Relaxed structures: amorphous Co66B29Si5

A learned potential made each cell by melting and quenching, and DFT then relaxed it at 0 K.

A cell of the glass, with its volume free (B29Co65Si5), relaxed in r2SCAN:
99
Lattice="9.6952 0 0 0 9.6952 0 0 0 9.6952" pbc="T T T"
Co 3.602 3.392 0.051
B 6.801 7.146 0.116
Co 1.128 2.473 0.177
Co 8.954 1.004 0.343
Co 3.467 6.054 0.285
Co 4.711 0.935 0.386
Co 6.081 3.203 0.42
B 7.568 4.489 0.369
Co 9.578 4.577 0.444
Co 7.436 8.919 0.601
B 2.649 0.792 0.66
B 8.155 2.833 0.812
B 1.913 4.359 0.871
Co 5.024 7.933 0.861
Si 0.159 8.312 0.956
Co 6.067 5.587 1.221
Co 8.468 6.618 1.251
Co 2.731 8.44 1.409
Co 1.374 6.233 1.539
Co 6.776 1.395 1.795
Co 1.042 0.449 1.9
Si 2.564 2.587 1.983
B 6.716 7.519 1.987
Co 7.995 4.326 2.296
Co 3.267 4.88 2.349
Co 8.895 1.905 2.495
Co 4.909 3.074 2.507
Co 3.606 0.79 2.7
Co 0.761 3.833 2.675
Co 5.736 9.233 2.7
B 9.463 5.644 2.82
Co 8.161 8.929 2.781
B 2.894 6.93 2.873
Co 5.08 6.742 3.05
B 3.929 8.395 3.113
B 6.119 4.862 3.187
Co 0.361 7.619 3.212
B 5.475 1.448 3.54
Co 7.568 6.442 3.54
Co 6.983 2.986 3.749
B 0.081 9.638 3.735
Co 1.054 1.632 3.925
Co 2.162 8.965 3.915
Co 1.644 5.662 4.037
Co 2.987 3.02 4.229
Co 7.295 0.784 4.308
B 9.137 2.776 4.325
Co 4.413 4.744 4.404
Co 9.018 4.736 4.625
B 2.744 0.953 4.714
Co 6.455 8.237 4.734
Co 4.577 0.096 4.836
B 1.098 3.61 4.805
Co 3.564 7.197 4.913
B 5.602 6.463 4.966
Co 8.76 8.381 5.113
Co 6.643 4.768 5.259
Co 5.353 2.456 5.43
B 7.727 6.486 5.549
Si 9.431 0.922 5.637
Si 1.383 7.558 5.552
Co 7.867 2.719 5.997
B 3.643 1.524 6.057
Co 2.296 4.909 6.09
Co 1.791 2.006 6.156
Co 4.567 5.621 6.493
Co 9.572 6.205 6.492
Co 2.772 9.265 6.51
Co 4.985 8.069 6.598
Co 7.312 0.351 6.672
Co 0.228 3.708 6.694
B 8.075 4.655 6.853
B 6.587 5.945 6.903
Co 7.43 7.706 7.142
B 6.386 2.181 7.248
Co 3.72 3.258 7.18
Co 4.913 0.777 7.333
Co 0.057 8.638 7.262
Co 2.606 6.875 7.535
Co 6.067 4.117 7.722
Co 9.684 1.387 7.816
B 1.579 2.801 7.917
B 9.504 4.943 8.117
B 3.74 5.09 8.203
Co 2.869 1.335 8.403
B 8.245 9.444 8.437
Co 8.204 3.244 8.51
Co 5.39 6.537 8.541
B 5.076 2.381 8.595
Co 1.786 4.637 8.554
Co 7.788 5.773 8.61
Si 5.933 8.872 8.586
Co 3.612 8.662 8.766
Co 6.868 1.217 8.945
Co 0.407 6.749 8.9
B 8.398 7.716 8.941
Co 1.327 9.364 9.068
B 5.032 4.752 9.448
B 2.069 7.45 9.524

A cell of the glass, with its volume free (B29Co67Si5), relaxed in r2SCAN:
101
Lattice="9.7628 0 0 0 9.7628 0 0 0 9.7628" pbc="T T T"
Co 6.043 8.284 0.019
Co 2.379 0.653 0.266
B 8.61 5.799 0.273
Co 5.767 1.207 0.487
Co 0.764 6.165 0.459
Co 8.509 7.876 0.524
Co 3.501 2.852 0.568
Co 9.128 3.824 0.648
Co 5.505 4.315 0.551
Si 4.154 9.232 0.588
Co 0.178 0.162 0.882
Co 6.793 6.119 0.938
Co 4.501 7.01 1.279
B 2.519 6.795 1.36
B 1.01 7.957 1.367
B 9.036 1.942 1.487
Co 7.143 2.706 1.588
Co 1.323 2.191 1.765
Co 3.232 4.984 1.84
B 6.983 7.904 1.848
Co 7.735 0.392 1.924
Co 3.703 1.18 2.317
Co 1.031 4.425 2.308
Co 2.727 8.638 2.331
B 5.051 5.388 2.413
Co 4.952 3.222 2.542
Co 8.794 6.064 2.461
Co 5.471 9.04 2.479
B 5.898 1.355 2.62
B 2.792 3.147 2.693
Si 6.98 4.558 2.717
B 0.122 1.087 2.869
Co 1.397 6.609 3.016
Co 0.237 8.805 3.063
Co 8.932 3.198 3.162
Co 6.248 6.728 3.3
Co 3.844 6.874 3.617
Co 7.791 8.51 3.57
Co 2.023 0.548 3.882
B 6.846 0.518 3.941
Co 1.201 2.646 4.234
Co 6.742 2.63 4.17
B 1.756 8.175 4.218
Co 2.688 4.799 4.273
B 5.283 8.339 4.339
Co 4.917 0.612 4.423
Co 5.18 4.724 4.444
Co 8.793 0.855 4.527
Co 3.667 2.716 4.461
Si 0.327 4.911 4.469
Co 7.776 5.165 4.707
Co 9.346 7.078 4.788
B 7.323 7.24 4.973
Co 3.398 8.544 5.414
B 3.616 6.168 5.484
B 7.081 1.332 5.722
Co 8.809 3.055 5.664
Co 1.703 6.648 5.735
Co 5.451 6.873 5.739
Co 0.78 9.031 5.756
Co 6.654 9.1 5.766
Co 2.949 1.111 6.027
Co 5.302 2.363 6.106
B 8.575 8.409 6.134
Si 0.735 1.556 6.292
Co 1.719 3.762 6.32
B 4.789 0.171 6.371
Si 6.455 4.548 6.505
Co 4.178 4.789 6.732
Co 9.504 5.178 6.711
B 3.524 2.917 6.772
Co 7.701 6.5 6.762
Co 8.555 0.602 7.012
B 1.967 8.227 7.22
B 5.37 8.347 7.34
Co 7.267 2.611 7.417
Co 3.596 7.077 7.367
Co 0.051 7.531 7.654
Co 5.986 0.593 7.942
Co 3.623 9.428 7.932
Co 9.679 3.039 8.001
Co 1.729 5.708 7.955
Co 7.475 8.429 7.967
Co 1.037 0.059 8.131
B 2.968 3.963 8.13
Co 2.377 2.077 8.188
Co 5.701 6.375 8.248
Co 4.936 2.972 8.386
Co 7.629 4.703 8.605
B 9.663 5.005 8.75
B 9.007 9.374 8.842
B 7.555 6.7 8.894
B 4.141 1.248 9.037
Co 3.668 5.483 9.271
Co 8.273 1.583 9.406
B 6.79 2.963 9.374
Co 2.47 7.858 9.428
B 0.564 8.312 9.462
B 0.66 1.94 9.598
Co 1.58 3.917 9.642
B 7.391 9.664 9.637

A cell of the glass, with its volume free (B29Co65Si5), relaxed in r2SCAN:
99
Lattice="9.6774 0 0 0 9.6774 0 0 0 9.6774" pbc="T T T"
Co 9.357 7.849 0.044
B 5.997 0.857 0.135
Co 0.75 0.312 0.177
Co 7.954 0.179 0.437
Co 9.448 2.413 0.39
Co 1.336 4.489 0.375
B 9.464 5.799 0.388
Co 2.983 7.082 0.497
Co 6.414 7.861 0.585
Co 5.961 4.34 0.882
Co 3.644 4.682 0.91
Co 2.216 2.329 0.965
B 1.446 8.259 1.028
Co 3.07 0.003 1.325
Co 7.177 2.232 1.299
B 6.677 6.052 1.337
B 4.528 8.174 1.341
Co 8.417 4.427 1.45
Co 4.641 2.288 1.504
Co 5.738 0.055 1.93
Co 8.312 6.864 1.865
Co 0.99 6.436 2.028
Co 4.882 6.386 1.982
B 7.636 8.792 2.045
B 1.01 1.213 2.183
B 8.838 1.417 2.21
Co 9.628 8.983 2.353
B 2.473 7.833 2.453
Co 0.415 3.23 2.641
B 6.26 3.364 2.585
Si 2.267 4.44 2.628
B 4.106 0.742 3.053
Co 4.524 4.243 3.072
Co 6.907 5.19 3.282
Co 2.694 2.164 3.369
Co 6.582 7.751 3.374
Co 4.235 8.363 3.412
Co 7.885 2.815 3.619
Co 2.072 9.533 3.555
Co 3.072 6.317 3.714
Co 7.613 0.353 3.795
Co 5.472 2.09 3.843
B 1.23 7.441 3.832
B 5.567 0.091 3.941
B 5.173 6.132 3.945
B 8.839 4.537 4.03
Co 8.912 6.741 4.025
Co 0.147 1.276 4.111
Co 1.024 5.263 4.401
Co 3.112 4.129 4.91
Si 1.104 3.082 5.03
B 7.931 8.228 4.996
Co 0.196 8.73 4.987
Co 3.925 0.645 5.132
B 7.446 4.114 5.154
Co 5.497 4.371 5.329
Co 6.906 6.467 5.421
Co 2.608 8.141 5.385
B 4.443 2.59 5.561
Co 6.23 9.004 5.613
B 2.713 5.96 5.719
Co 4.571 6.782 5.701
Si 1.696 0.632 5.858
Co 6.493 2.006 5.986
Co 8.786 2.804 5.998
Co 8.929 5.198 6.12
Co 8.456 0.412 6.216
Co 0.912 6.812 6.195
Co 2.724 2.516 6.658
Si 4.308 8.814 6.834
Co 1.471 4.53 7.02
B 5.672 5.633 7.014
Co 8.515 7.708 6.997
Co 3.835 4.879 7.087
B 5.105 3.32 7.163
Co 7.037 4.104 7.312
B 7.453 6.008 7.256
Co 4.608 1.297 7.375
Co 0.978 8.849 7.524
Co 0.461 1.642 7.644
Co 3.016 7.119 7.696
Co 6.095 7.503 7.674
Co 6.652 0.217 7.941
Si 7.997 2.04 8.11
B 8.89 9.542 8.273
Co 9.267 4.17 8.426
Co 2.56 0.917 8.521
Co 0.942 6.392 8.512
B 1.519 2.854 8.719
B 7.625 8.28 8.736
Co 3.554 3.254 8.836
B 2.83 5.352 8.814
Co 5.891 2.586 8.901
Co 4.93 6.042 9.092
B 2.273 8.62 9.083
Co 4.46 8.988 9.115
Co 7.639 5.92 9.198
B 7.512 3.676 9.427
B 4.257 1.334 9.472

A cell of the glass, with its volume free (B29Co67Si5), relaxed in r2SCAN:
101
Lattice="9.7617 0 0 0 9.7617 0 0 0 9.7617" pbc="T T T"
B 2.593 8.762 0.005
B 8.047 1.646 0.069
Co 5.672 6.75 0.212
Co 6.324 4.579 0.309
B 8.603 5.119 0.422
Co 0.981 4.566 0.646
Co 2.319 6.855 0.732
B 4.186 2.003 0.803
Co 8.128 7.084 0.799
Co 0.605 8.543 0.764
B 1.122 2.444 0.858
Co 6.26 1.992 0.962
Co 6.687 9.151 0.99
B 0.333 6.501 1.145
Co 2.577 0.593 1.27
Co 4.175 8.36 1.257
Co 9.537 1.083 1.427
Co 8.391 3.317 1.409
B 4.952 0.443 1.529
B 2.778 4.883 1.689
Co 2.705 2.884 1.816
Co 4.799 3.81 1.784
B 8.63 9.005 1.764
B 6.003 7.352 2.128
Co 4.361 6.062 2.178
Co 6.857 5.304 2.408
B 9.716 7.631 2.516
B 6.609 3.163 2.604
Co 9.171 5.445 2.619
Co 0.673 3.304 2.833
Co 1.635 6.127 2.823
Co 1.765 8.61 2.835
Co 7.26 1.145 2.928
B 3.654 9.636 2.902
Co 4.683 1.754 3.015
Co 7.811 7.61 3.042
Co 5.563 9.069 3.218
B 9.166 1.811 3.262
Co 2.084 1.136 3.526
Co 3.045 4.36 3.593
Co 9.368 9.564 3.61
Co 3.551 7.623 3.743
Co 8.122 3.47 4.019
Co 5.576 4.028 4.211
Co 5.848 6.751 4.163
B 4.201 5.726 4.353
Co 0.212 7.095 4.543
Si 7.949 5.776 4.598
B 2.114 3.042 4.705
B 2.399 6.099 4.682
Si 7.45 8.83 4.738
Co 0.437 2.079 4.942
Co 0.8 4.673 4.943
Co 5.846 0.788 5.134
Co 3.932 2.412 5.073
Co 3.665 9.586 5.071
Si 8.169 1.365 5.153
B 5.384 8.455 5.171
B 2.177 1.192 5.541
Co 1.285 9.005 5.5
B 5.404 5.4 5.702
Co 3.35 4.671 5.957
Co 4.233 7.049 6.082
B 5.176 3.65 6.328
Co 7.107 4.529 6.362
Co 6.846 7.093 6.382
Co 1.747 6.608 6.504
Co 6.74 2.31 6.62
Co 9.16 5.737 6.618
Co 9.16 3.272 6.719
B 2.863 8.365 6.677
Co 1.948 2.7 6.788
Co 7.6 9.666 6.776
Si 9.188 8.032 6.867
Co 0.253 0.796 6.999
Co 4.492 1.741 7.143
Co 5.134 9.115 7.118
Co 2.695 0.413 7.354
B 3.194 5.648 7.644
Co 5.172 5.251 7.732
B 8.28 1.57 7.833
B 3.507 3.776 7.792
B 5.6 7.221 7.948
Co 1.377 4.559 7.96
Co 1.322 8.357 8.129
Co 7.489 5.807 8.437
B 9.179 4.55 8.451
Co 3.667 7.546 8.488
Co 7.286 8.137 8.55
Co 6.474 0.862 8.643
B 1.988 6.367 8.628
Co 7.509 3.313 8.668
Co 5.026 2.986 8.945
Co 0.008 6.535 8.888
Co 0.019 2.534 9.006
Co 8.858 9.715 9.019
B 5.412 8.619 9.139
Si 1.275 0.638 9.157
Co 2.617 2.47 9.156
Co 4.201 0.425 9.269
Co 3.537 4.958 9.59
